Relaxed structures from a DFT study of interstitial H next to interstitial H in BeO (P63mc)

They can include metastable forms and reference structures, such as a clean host or a free molecule. Learned potentials proposed many of the starting structures, and made any amorphous part.

A periodic cell (Be112H2O112, charge +2), relaxed in DD-r2SCAN (33.8% exact exchange):
226
Lattice="-1.3347 -11.5586 4.3327 -9.3427 -6.9352 -4.3327 9.3427 2.3117 -8.6653" pbc="T T T"
O 0.002 -7.718 -11.327
O -1.344 -5.387 -11.329
O 1.338 -5.391 -11.337
O 2.671 -3.077 -11.347
Be -0.002 -6.168 -10.801
Be 1.335 -3.846 -10.816
O -1.336 -13.103 -9.19
O -0.003 -10.79 -9.19
O -1.338 -8.48 -9.185
O 1.336 -8.481 -9.182
O -2.677 -6.169 -9.188
O -0.002 -6.168 -9.184
O 2.672 -6.166 -9.188
O 1.334 -3.854 -9.187
O 4.009 -3.85 -9.196
O 5.35 -1.536 -9.201
Be -0.002 -12.326 -8.66
Be -1.335 -10.021 -8.659
Be 1.328 -10.02 -8.659
Be -2.666 -7.709 -8.66
Be -0.001 -7.712 -8.657
Be 2.668 -7.707 -8.659
Be -1.34 -5.402 -8.663
Be 1.336 -5.405 -8.663
Be 4.006 -5.392 -8.664
Be -0.004 -3.1 -8.68
Be 2.677 -3.096 -8.681
Be 5.345 -3.081 -8.668
Be 6.681 -0.769 -8.664
Be -1.347 -14.628 -8.637
O -1.339 -14.638 -7.01
O -2.668 -12.331 -7.022
O -0.001 -12.331 -7.016
O 2.671 -12.329 -7.025
O -4.006 -10.018 -7.03
O -1.333 -10.021 -7.021
O 1.336 -10.021 -7.021
O 4.017 -10.02 -7.033
O -5.352 -7.713 -7.03
O -2.674 -7.71 -7.028
O 0 -7.71 -7.026
O 2.675 -7.711 -7.027
O 5.35 -7.712 -7.031
O -4.015 -5.399 -7.028
O -1.342 -5.405 -7.031
O 1.336 -5.403 -7.031
O 4.01 -5.401 -7.028
O 6.675 -5.393 -7.029
O -0.01 -3.099 -7.027
O 2.68 -3.102 -7.045
O 5.342 -3.082 -7.03
O 8.008 -3.081 -7.029
O 4.022 -0.767 -7.045
O 6.683 -0.768 -7.029
Be 2.776 -1.604 -6.562
Be -2.678 -15.403 -6.479
Be -4.007 -13.101 -6.503
Be -1.337 -13.095 -6.497
Be 1.338 -13.095 -6.498
Be -5.327 -10.801 -6.5
Be -2.67 -10.788 -6.504
Be 0.001 -10.786 -6.502
Be 2.673 -10.787 -6.504
Be -3.992 -8.481 -6.499
Be -1.334 -8.476 -6.502
Be 1.337 -8.477 -6.501
Be 4.007 -8.477 -6.5
Be -5.337 -6.162 -6.489
Be -2.677 -6.173 -6.5
Be -0.002 -6.175 -6.502
Be 2.675 -6.174 -6.501
Be 5.344 -6.166 -6.498
Be -1.365 -3.882 -6.52
Be 1.349 -3.881 -6.523
Be 4.024 -3.873 -6.503
Be 6.677 -3.853 -6.497
Be 8.004 -1.55 -6.478
Be 5.363 -1.545 -6.504
Be 6.666 0.767 -6.482
O -5.343 -15.414 -4.865
O -2.674 -15.411 -4.853
O -6.677 -13.098 -4.867
O -4.01 -13.1 -4.864
O -5.347 -10.786 -4.865
O -2.676 -10.786 -4.864
O 2.677 -10.786 -4.868
O 5.356 -10.78 -4.869
O -4.009 -8.475 -4.864
O -1.336 -8.474 -4.866
O 1.336 -8.475 -4.866
O 4.009 -8.477 -4.864
O 6.678 -8.485 -4.86
O -5.345 -6.165 -4.857
O -2.676 -6.169 -4.864
O 0 -6.165 -4.864
O 2.674 -6.169 -4.865
O 5.342 -6.166 -4.862
O -1.349 -3.871 -4.885
O 1.349 -3.868 -4.888
O 4.004 -3.852 -4.865
O 6.673 -3.855 -4.86
O 2.679 -1.544 -4.909
O 5.339 -1.542 -4.866
O -1.331 -13.096 -4.832
O 1.33 -13.093 -4.839
O 0 -10.796 -4.841
O -6.672 -8.48 -4.834
Be -2.691 -12.321 -4.355
Be 0.001 -12.327 -4.379
Be 2.689 -12.321 -4.35
Be -1.347 -10.005 -4.354
Be 1.349 -10.007 -4.352
Be -0.001 -3.22 -4.405
Be -5.338 -16.95 -4.331
Be -6.673 -14.637 -4.335
Be -4.014 -14.643 -4.339
Be -5.348 -12.329 -4.339
Be -6.673 -10.032 -4.308
Be -4.013 -10.013 -4.338
Be 4.003 -10.012 -4.338
Be 6.608 -9.975 -4.257
Be -7.952 -7.673 -4.269
Be -5.322 -7.699 -4.313
Be -2.671 -7.706 -4.335
Be 0.001 -7.707 -4.338
Be 2.673 -7.707 -4.337
Be 5.333 -7.698 -4.332
Be -6.66 -5.378 -4.309
Be -4.005 -5.394 -4.331
Be -1.345 -5.418 -4.337
Be 1.345 -5.42 -4.337
Be 4.007 -5.399 -4.335
Be 6.672 -5.392 -4.33
Be 2.679 -3.096 -4.34
Be 5.344 -3.086 -4.334
Be 4.03 -0.766 -4.343
H 1.839 -0.47 -3.43
Be 0.035 -1.519 -3.114
O 0.016 -3.061 -2.762
O -8.023 -16.958 -2.696
O -6.679 -14.642 -2.698
O -4.015 -14.645 -2.702
O -8.012 -12.329 -2.696
O -5.351 -12.327 -2.703
O -2.69 -12.328 -2.698
O -6.678 -10.019 -2.686
O -4.013 -10.011 -2.703
O -1.347 -9.998 -2.715
O 1.345 -10.004 -2.713
O 4.006 -10.018 -2.699
O -5.339 -7.702 -2.689
O -2.672 -7.697 -2.698
O 0 -7.699 -2.698
O 2.672 -7.7 -2.7
O 5.339 -7.705 -2.696
O -4.002 -5.389 -2.698
O -1.33 -5.382 -2.701
O 1.335 -5.382 -2.701
O 4.004 -5.393 -2.699
O -2.659 -3.075 -2.707
O 2.671 -3.076 -2.699
O -0.021 -12.34 -2.552
O 1.383 -0.74 -2.633
Be -1.429 -13.152 -2.284
Be -8.008 -15.396 -2.164
Be -5.351 -15.416 -2.168
Be -9.345 -13.097 -2.162
Be -6.684 -13.1 -2.167
Be -4.045 -13.109 -2.189
Be -5.344 -10.787 -2.165
Be -2.686 -10.761 -2.193
Be 2.681 -10.78 -2.175
Be -0.003 -10.664 -2.23
Be -4.005 -8.468 -2.165
Be 1.343 -8.452 -2.173
Be 4.004 -8.474 -2.168
Be -1.342 -8.448 -2.171
Be -5.332 -6.161 -2.161
Be -2.67 -6.157 -2.168
Be 0.001 -6.159 -2.168
Be 2.672 -6.162 -2.169
Be -4.002 -3.853 -2.171
Be 1.344 -3.852 -2.167
Be -1.338 -3.848 -2.175
Be -8.003 -10.798 -2.141
Be -6.666 -8.48 -2.147
Be 2.751 -1.602 -2.088
H -0.149 -1.641 -1.291
Be 0.005 -12.326 -0.864
O -4.028 -13.102 -0.553
O -2.675 -10.766 -0.556
O 0.002 -10.777 -0.576
O -9.346 -17.716 -0.497
O -8.011 -15.412 -0.526
O -5.344 -15.413 -0.531
O -6.681 -13.101 -0.529
O -1.342 -13.103 -0.457
O -5.338 -10.787 -0.529
O 2.663 -10.79 -0.534
O -4.004 -8.47 -0.53
O -1.334 -8.475 -0.532
O 1.333 -8.474 -0.534
O -2.666 -6.16 -0.532
O 0 -6.162 -0.532
O -1.318 -3.844 -0.536
O 1.327 -3.846 -0.53
O -0.008 -1.548 -0.359
Be -2.791 -12.259 -0.073
Be -6.677 -14.639 0.001
Be -4.02 -14.649 -0.01
Be -5.365 -12.325 -0.003
Be -4.021 -9.995 -0.002
Be -1.343 -10 -0.007
Be 1.351 -9.994 -0.01
Be -2.671 -7.699 0
Be -0.001 -7.699 0
Be -1.336 -5.4 0
Be 1.335 -5.404 0.002
Be 0.003 -3.164 0.079
O -2.645 -12.324 1.57
O -1.329 -10.017 1.636
O -0.002 -7.705 1.638
Be -4.001 -13.104 2.157
Be -2.664 -10.779 2.167
Be -0.013 -10.683 2.249
Be -1.34 -8.456 2.17

A periodic cell (Be112H2O112), relaxed in DD-r2SCAN (33.8% exact exchange):
226
Lattice="-1.3347 -11.5586 4.3327 -9.3427 -6.9352 -4.3327 9.3427 2.3117 -8.6653" pbc="T T T"
O -1.342 -5.39 -11.361
O 2.673 -3.072 -11.358
O -0.046 -7.733 -11.316
O 1.334 -5.341 -11.315
Be -0.028 -6.149 -10.8
Be 1.334 -3.823 -10.81
O -1.337 -13.096 -9.194
O -0.002 -10.788 -9.193
O -1.345 -8.483 -9.179
O 1.334 -8.482 -9.181
O -2.67 -6.166 -9.194
O -0.005 -6.163 -9.181
O 2.673 -6.162 -9.181
O 4.002 -3.852 -9.193
O 1.334 -3.841 -9.179
O 5.333 -1.542 -9.194
Be -1.342 -14.632 -8.663
Be -0.002 -12.328 -8.664
Be -1.339 -10.022 -8.659
Be 1.333 -10.024 -8.657
Be -2.674 -7.707 -8.66
Be -0.006 -7.71 -8.659
Be 2.674 -7.71 -8.659
Be -4.004 -5.395 -8.666
Be -1.34 -5.392 -8.658
Be 1.334 -5.387 -8.658
Be 4.008 -5.391 -8.658
Be 2.67 -3.077 -8.659
Be 5.337 -3.083 -8.665
Be 6.662 -0.77 -8.664
O -1.34 -14.63 -7.025
O -2.673 -12.326 -7.027
O -0.001 -12.327 -7.027
O 2.67 -12.326 -7.028
O -4.004 -10.016 -7.028
O -1.336 -10.019 -7.024
O 1.333 -10.019 -7.024
O 3.999 -10.018 -7.026
O -5.325 -7.697 -7.047
O -2.667 -7.704 -7.026
O -0.001 -7.707 -7.026
O 2.668 -7.706 -7.026
O 5.336 -7.702 -7.026
O -4.001 -5.392 -7.03
O -1.336 -5.394 -7.026
O 1.334 -5.394 -7.026
O 4.004 -5.393 -7.026
O 6.671 -5.397 -7.028
O -0.002 -3.081 -7.025
O 2.67 -3.081 -7.025
O 5.336 -3.084 -7.028
O 8 -3.092 -7.025
O 4.001 -0.77 -7.029
O 6.662 -0.773 -7.026
Be -2.673 -15.406 -6.498
Be -4.006 -13.099 -6.498
Be -1.339 -13.093 -6.497
Be 1.336 -13.093 -6.497
Be -5.339 -10.788 -6.505
Be -2.671 -10.787 -6.497
Be -0.002 -10.788 -6.496
Be 2.667 -10.788 -6.496
Be -4.001 -8.474 -6.501
Be -1.335 -8.477 -6.497
Be 1.334 -8.477 -6.497
Be 4.003 -8.476 -6.498
Be -5.335 -6.161 -6.502
Be -2.669 -6.164 -6.497
Be -0.001 -6.166 -6.499
Be 2.669 -6.165 -6.499
Be 5.337 -6.164 -6.496
Be -1.335 -3.853 -6.497
Be 1.334 -3.852 -6.498
Be 4.003 -3.852 -6.497
Be 6.668 -3.859 -6.497
Be 7.982 -1.557 -6.478
Be 2.667 -1.54 -6.499
Be 5.332 -1.543 -6.499
Be 6.667 0.769 -6.499
O -5.336 -15.416 -4.862
O -2.669 -15.412 -4.861
O -6.667 -13.117 -4.864
O -4.002 -13.103 -4.862
O -1.336 -13.097 -4.86
O 1.333 -13.097 -4.86
O -5.327 -10.795 -4.863
O -2.667 -10.789 -4.861
O -0.001 -10.788 -4.861
O 2.664 -10.788 -4.861
O 5.321 -10.787 -4.863
O -3.988 -8.474 -4.863
O -1.331 -8.477 -4.861
O 1.334 -8.477 -4.862
O 4.001 -8.475 -4.862
O 6.663 -8.462 -4.862
O -6.605 -8.436 -4.918
O -2.667 -6.163 -4.861
O -0.002 -6.167 -4.866
O 2.67 -6.167 -4.865
O 5.335 -6.161 -4.86
O -5.329 -6.15 -4.863
O -1.336 -3.854 -4.863
O 1.334 -3.854 -4.865
O 4.003 -3.853 -4.863
O 6.67 -3.854 -4.86
O 2.669 -1.54 -4.865
O 5.338 -1.543 -4.865
Be -6.671 -14.65 -4.333
Be -4.004 -14.643 -4.333
Be -1.338 -14.636 -4.326
Be -5.336 -12.339 -4.331
Be -2.669 -12.329 -4.331
Be -0.001 -12.328 -4.331
Be 2.666 -12.328 -4.332
Be -6.641 -10.037 -4.34
Be -3.995 -10.016 -4.331
Be -1.333 -10.018 -4.332
Be 1.332 -10.017 -4.332
Be 3.995 -10.016 -4.333
Be 6.648 -10.003 -4.344
Be -8.009 -7.667 -4.34
Be -5.315 -7.691 -4.345
Be -2.662 -7.704 -4.332
Be 0.001 -7.707 -4.333
Be 2.668 -7.706 -4.333
Be 5.332 -7.7 -4.332
Be -3.999 -5.387 -4.332
Be -1.333 -5.394 -4.333
Be 1.334 -5.4 -4.341
Be 4.001 -5.393 -4.333
Be 6.67 -5.392 -4.331
Be -2.668 -3.081 -4.333
Be -0.001 -3.083 -4.337
Be 2.669 -3.082 -4.337
Be 5.337 -3.082 -4.333
Be 4.007 -0.768 -4.341
H -8.009 -9.247 -4.138
H -8.009 -9.248 -3.446
O -8.007 -16.953 -2.697
O -6.673 -14.645 -2.695
O -4.003 -14.644 -2.697
O -8.009 -12.338 -2.696
O -5.333 -12.338 -2.694
O -2.669 -12.33 -2.695
O -0.001 -12.329 -2.696
O -6.629 -10.044 -2.65
O -3.995 -10.019 -2.694
O -1.332 -10.018 -2.696
O 1.333 -10.019 -2.697
O 4.001 -10.018 -2.696
O -5.332 -7.701 -2.696
O -2.666 -7.705 -2.695
O -0.001 -7.711 -2.697
O 2.669 -7.71 -2.697
O 5.335 -7.704 -2.695
O -4.002 -5.391 -2.694
O -1.334 -5.396 -2.696
O 1.334 -5.412 -2.715
O 4.002 -5.395 -2.696
O -2.67 -3.082 -2.696
O -0.004 -3.084 -2.705
O 2.671 -3.084 -2.705
O 1.334 -0.767 -2.705
Be -8.008 -15.413 -2.166
Be -5.337 -15.412 -2.166
Be -9.347 -13.106 -2.165
Be -6.671 -13.105 -2.166
Be -4.002 -13.105 -2.167
Be -1.335 -13.099 -2.166
Be -2.664 -10.788 -2.167
Be 0 -10.788 -2.167
Be 2.667 -10.787 -2.168
Be -3.999 -8.477 -2.166
Be -1.334 -8.479 -2.166
Be 1.334 -8.479 -2.167
Be 4.003 -8.478 -2.166
Be -5.337 -6.158 -2.165
Be -2.669 -6.165 -2.166
Be -0.001 -6.171 -2.17
Be 2.669 -6.171 -2.17
Be -4.004 -3.851 -2.166
Be -1.336 -3.854 -2.172
Be 1.334 -3.873 -2.192
Be -0.018 -1.531 -2.192
Be 2.685 -1.531 -2.191
Be -8.009 -10.821 -2.135
Be -5.314 -10.803 -2.146
Be -6.646 -8.46 -2.134
O 1.334 -3.933 -0.586
O -0.07 -1.501 -0.586
O -9.343 -17.708 -0.53
O -8.008 -15.407 -0.529
O -5.337 -15.408 -0.529
O -6.674 -13.099 -0.528
O -4.005 -13.102 -0.532
O -1.336 -13.099 -0.532
O -5.329 -10.794 -0.515
O -2.668 -10.786 -0.532
O 0 -10.788 -0.531
O 2.67 -10.786 -0.534
O -4.005 -8.477 -0.528
O -1.337 -8.481 -0.529
O 1.334 -8.481 -0.53
O -2.674 -6.168 -0.529
O -0.008 -6.182 -0.531
O -1.348 -3.861 -0.53
Be -8.002 -16.944 0.002
Be -6.672 -14.639 0.001
Be -5.338 -12.333 0.005
Be -2.674 -12.327 -0.008
Be -0.001 -12.328 -0.004
Be -4.001 -10.017 0.005
Be -1.335 -10.02 -0.001
Be 1.335 -10.02 -0.001
Be -2.671 -7.709 0.001
Be -0.003 -7.715 0
Be -1.34 -5.405 0.002
Be 1.334 -5.424 -0.013
Be -0.034 -3.102 -0.007
O -2.686 -12.32 1.618
O -1.337 -10.018 1.637
O -0.002 -7.71 1.638
Be -4.009 -13.098 2.164
Be -2.674 -10.785 2.164
Be 0 -10.787 2.161
Be -1.337 -8.478 2.167

A periodic cell (Be112H2O112, charge -2), relaxed in DD-r2SCAN (33.8% exact exchange):
226
Lattice="-1.3347 -11.5586 4.3327 -9.3427 -6.9352 -4.3327 9.3427 2.3117 -8.6653" pbc="T T T"
O 2.674 -3.075 -11.354
O -0.039 -7.729 -11.272
O -1.357 -5.384 -11.336
O 1.334 -5.351 -11.273
Be -0.006 -6.163 -10.811
Be 1.334 -3.839 -10.822
O -1.337 -13.098 -9.19
O -0.003 -10.792 -9.184
O -1.348 -8.487 -9.172
O 1.335 -8.485 -9.166
O -2.674 -6.171 -9.189
O -0.007 -6.163 -9.17
O 2.675 -6.162 -9.17
O 1.334 -3.837 -9.176
O 4.005 -3.848 -9.189
O 5.334 -1.539 -9.194
Be -1.324 -14.666 -8.672
Be -0.002 -12.337 -8.665
Be -1.338 -10.022 -8.658
Be 1.335 -10.023 -8.659
Be -2.678 -7.712 -8.656
Be -0.006 -7.71 -8.662
Be 2.676 -7.71 -8.661
Be -4.007 -5.403 -8.661
Be -1.34 -5.396 -8.662
Be 1.334 -5.389 -8.665
Be 4.009 -5.394 -8.663
Be 2.671 -3.078 -8.664
Be 5.346 -3.077 -8.669
Be 4.007 -0.769 -8.668
Be 6.7 -0.768 -8.672
O -1.341 -14.635 -7.022
O -2.67 -12.329 -7.027
O -0.002 -12.33 -7.025
O 2.665 -12.328 -7.026
O -3.984 -10.019 -7.032
O -1.331 -10.021 -7.022
O 1.332 -10.02 -7.022
O 3.995 -10.016 -7.024
O -5.316 -7.693 -7.05
O -2.662 -7.704 -7.025
O 0 -7.707 -7.023
O 2.668 -7.705 -7.022
O 5.333 -7.699 -7.024
O -3.997 -5.39 -7.029
O -1.336 -5.396 -7.031
O 1.334 -5.394 -7.029
O 4.006 -5.394 -7.031
O 6.671 -5.392 -7.026
O -0.005 -3.081 -7.035
O 2.673 -3.08 -7.035
O 5.343 -3.08 -7.034
O 8.005 -3.091 -7.021
O 4.003 -0.768 -7.036
O 6.665 -0.771 -7.023
Be -2.673 -15.41 -6.495
Be -4.011 -13.1 -6.495
Be -1.34 -13.101 -6.502
Be 1.336 -13.102 -6.502
Be -5.333 -10.791 -6.49
Be -2.672 -10.786 -6.495
Be -0.001 -10.79 -6.498
Be 2.671 -10.788 -6.498
Be -4.025 -8.47 -6.5
Be -1.336 -8.475 -6.497
Be 1.335 -8.475 -6.498
Be 4.006 -8.477 -6.497
Be -5.343 -6.187 -6.5
Be -2.672 -6.167 -6.497
Be 0 -6.163 -6.497
Be 2.67 -6.162 -6.497
Be 5.339 -6.166 -6.497
Be -1.343 -3.856 -6.509
Be 1.334 -3.852 -6.504
Be 4.012 -3.854 -6.509
Be 6.676 -3.853 -6.5
Be 2.67 -1.539 -6.504
Be 5.338 -1.539 -6.5
Be 7.995 -1.55 -6.486
Be 6.668 0.768 -6.495
O -5.334 -15.425 -4.862
O -2.671 -15.409 -4.857
O -6.656 -13.147 -4.859
O -4.003 -13.101 -4.862
O -1.337 -13.096 -4.864
O 1.334 -13.096 -4.864
O -5.337 -10.789 -4.863
O -2.668 -10.788 -4.862
O -0.003 -10.787 -4.864
O 2.654 -10.786 -4.863
O 5.289 -10.78 -4.857
O -3.956 -8.469 -4.858
O -1.322 -8.476 -4.862
O 1.334 -8.474 -4.863
O 3.994 -8.47 -4.859
O -6.498 -8.375 -4.871
O 6.641 -8.44 -4.857
O -2.662 -6.162 -4.861
O -0.002 -6.164 -4.868
O 2.672 -6.162 -4.868
O 5.334 -6.156 -4.862
O -5.308 -6.127 -4.858
O -1.353 -3.863 -4.893
O 1.334 -3.854 -4.89
O 4.022 -3.861 -4.894
O 6.676 -3.856 -4.861
O 2.67 -1.538 -4.891
O 5.338 -1.546 -4.868
Be -0.017 -3.09 -4.361
Be 2.685 -3.09 -4.361
Be -6.665 -14.657 -4.331
Be -4.009 -14.638 -4.335
Be -1.338 -14.636 -4.331
Be -5.355 -12.307 -4.339
Be -2.678 -12.325 -4.336
Be -0.003 -12.328 -4.337
Be -4.033 -10.015 -4.339
Be -1.342 -10.016 -4.336
Be 1.329 -10.014 -4.335
Be 3.985 -10.016 -4.332
Be 6.604 -9.979 -4.328
Be -6.856 -9.913 -4.278
Be -8.009 -7.917 -4.278
Be -5.27 -7.666 -4.328
Be -2.653 -7.705 -4.331
Be 0.004 -7.7 -4.329
Be 2.667 -7.698 -4.329
Be 5.329 -7.69 -4.331
Be -6.685 -5.419 -4.34
Be -3.995 -5.379 -4.331
Be -1.332 -5.391 -4.33
Be 1.335 -5.383 -4.314
Be 4.002 -5.387 -4.33
Be 6.673 -5.397 -4.331
Be -2.666 -3.079 -4.329
Be 5.338 -3.084 -4.331
Be 3.995 -0.777 -4.313
H -8.009 -9.248 -3.847
O -0.088 -3.133 -2.791
O 2.757 -3.132 -2.791
O 1.334 -0.669 -2.791
O -8 -16.938 -2.698
O -6.67 -14.647 -2.69
O -4.007 -14.64 -2.703
O -8.008 -12.355 -2.67
O -5.336 -12.337 -2.69
O -2.672 -12.328 -2.703
O -0.002 -12.326 -2.708
O -3.997 -10.018 -2.69
O -1.337 -10.016 -2.705
O 1.334 -10.017 -2.705
O 3.994 -10.018 -2.693
O -5.317 -7.694 -2.671
O -2.663 -7.707 -2.691
O 0 -7.715 -2.698
O 2.669 -7.713 -2.698
O 5.333 -7.704 -2.691
O -4 -5.389 -2.69
O -1.343 -5.41 -2.698
O 1.334 -5.42 -2.718
O 4.013 -5.409 -2.699
O -2.688 -3.082 -2.698
O -6.635 -10.041 -2.607
Be -8.006 -15.417 -2.161
Be -5.339 -15.415 -2.165
Be -9.345 -13.105 -2.161
Be -6.67 -13.104 -2.16
Be -4.006 -13.101 -2.167
Be -1.339 -13.097 -2.172
Be -5.326 -10.796 -2.153
Be -2.67 -10.787 -2.167
Be -0.002 -10.781 -2.178
Be 2.665 -10.789 -2.164
Be -4 -8.478 -2.161
Be -1.332 -8.476 -2.165
Be 1.334 -8.474 -2.166
Be 3.999 -8.477 -2.166
Be -5.335 -6.161 -2.163
Be -2.664 -6.165 -2.162
Be 0.017 -6.151 -2.168
Be 2.652 -6.15 -2.169
Be -1.341 -3.856 -2.157
Be -4.001 -3.848 -2.162
Be -8.008 -10.795 -2.145
Be -6.668 -8.474 -2.146
Be 1.334 -3.673 -2.106
Be 0.155 -1.631 -2.105
Be 2.513 -1.631 -2.105
H 1.334 -2.312 -1.56
O -1.338 -13.097 -0.558
O -0.001 -10.768 -0.562
O -9.343 -17.72 -0.53
O -8.008 -15.408 -0.524
O -5.335 -15.402 -0.529
O -6.671 -13.102 -0.52
O -4.004 -13.103 -0.535
O -5.325 -10.796 -0.507
O -2.666 -10.787 -0.535
O 2.667 -10.788 -0.535
O -4 -8.478 -0.522
O -1.341 -8.485 -0.53
O 1.336 -8.485 -0.53
O -2.671 -6.167 -0.526
O -0.017 -6.212 -0.526
O 1.334 -4.057 -0.539
O -1.338 -3.855 -0.53
O -0.177 -1.44 -0.539
Be -6.674 -14.644 0.002
Be -5.331 -12.334 0.01
Be -2.662 -12.333 0.019
Be -0.001 -12.31 -0.028
Be -3.996 -10.022 0.01
Be -1.336 -10.023 0.003
Be 1.332 -10.022 0.003
Be -2.667 -7.704 0.002
Be -0.009 -7.723 0.002
Be 1.335 -5.474 0.005
Be -1.319 -5.373 -0.006
Be 0.181 -2.979 0.054
O -2.694 -12.316 1.616
O -1.345 -10.002 1.635
O -0.003 -7.713 1.643
Be -3.984 -13.093 2.166
Be -2.666 -10.81 2.166
Be -0.001 -10.782 2.176
Be -1.338 -8.481 2.172
